Relaxed structures from a DFT study of gaseous SnH2I; name: dihydridoiodotin

They can include metastable forms and fragments. An ion may have rearranged or come apart. Learned potentials proposed many of the starting structures.

The neutral form of SnH2I (2 H, 1 I and 1 Sn atoms, doublet), relaxed in ωB97X-D3(BJ):
4
pbc="F F F"
Sn -0.329 0.06 -0.486
H 0.94 -0.872 -1.164
H 0.165 1.691 -0.297
I -0.776 -0.879 1.947

The cation of SnH2I (2 H, 1 I and 1 Sn atoms, charge +1, singlet), relaxed in ωB97X-D3(BJ):
4
pbc="F F F"
Sn 0.126 0.118 -0.159
H 1.301 -0.715 -1.022
H -0.201 1.751 -0.378
I -1.227 -1.155 1.559

The anion of SnH2I (2 H, 1 I and 1 Sn atoms, charge -1, singlet), relaxed in ωB97X-D3(BJ):
4
pbc="F F F"
Sn -0.609 -0.017 -0.671
H 0.906 -0.905 -0.975
H 0.269 1.522 -0.467
I -0.567 -0.6 2.112
